Crystal record: Ca2Pt3Au (R-3m)

Ca2Pt3Au was derived from Ca2Pd3Au (R-3m; itself a constructed crystal) by replacing Pd by Pt.

Method
The geometry is from r2SCAN (our DFT code, 500 eV cutoff) under symmetry constraints. Values from the hybrid HSE06 (our DFT code), PBEsol (our DFT code) and the machine-learned potential PET-OMat-S follow a separate relaxation.

Computing times, on virtual CPUs of a shared AMD EPYC server
Method | k-points | One run
r2SCAN (our DFT code) | 9×9×9 | 56 s on 1 CPU
r2SCAN (VASP) | 9×9×9 | not given
PBEsol (our DFT code) | 9×9×9 | 36 s on 1 CPU
v2-sregTM (VASP) | 9×9×9 | not given
r2SCAN+rVV10 (our DFT code) | 9×9×9 | 38 s on 1 CPU
HSE06 (our DFT code) | 7×7×7 | 33 s on 6 CPUs
PET-OMat-S | n/a | under 1 s on 1 CPU
One run is the wall time to compute the 6-atom cell from scratch, at fixed geometry with those k-points, plus any analysis of its bands, orbitals and charges, which differs between methods.

HSE06 tends to make a metal's bands too wide and its moments too large, so a GGA is often nearer to measurement. The density of states is a broadened average over interpolated bands, and can be 20% or more from the value at the Fermi level itself.

Structure
The crystal is trigonal (R-3m). Its primitive cell in extended XYZ format, in Å:
6
Lattice="2.7326 1.5776 4.4583 -2.7326 1.5776 4.4583 0 -3.1553 4.4583" pbc="T T T"
Ca 0 0 5.039
Ca 0 0 8.336
Pt 0 -1.578 2.229
Pt 1.366 0.789 2.229
Pt -1.366 0.789 2.229
Au 0 0 0

Properties
Property | Method and value
Formation energy (eV/atom) | r2SCAN gives −0.925, HSE06 gives −0.899, PBEsol gives −0.838, PET-OMat-S gives −0.866
Volume per atom (Å³) | r2SCAN gives 19.22, HSE06 gives 19.34, PBEsol gives 18.83, PET-OMat-S gives 19.71
Bulk modulus (GPa) | HSE06 gives 126, PBEsol gives 137, PET-OMat-S gives 113
Density of states at E_F (states/eV per atom) | r2SCAN gives 0.55, HSE06 gives 0.45, PBEsol gives 0.62
Shear modulus (GPa) | HSE06 gives 52, PBEsol gives 58, PET-OMat-S gives 46
Debye temperature from elasticity (K) | HSE06 gives 256, PBEsol gives 269, PET-OMat-S gives 240
Highest phonon at Γ (cm⁻¹) | r2SCAN gives 215, PBEsol gives 221, PET-OMat-S gives 204

It has no band gap in r2SCAN. It has none in HSE06 either.

Stability
At 0 K, r2SCAN finds no imaginary vibration at the zone centre.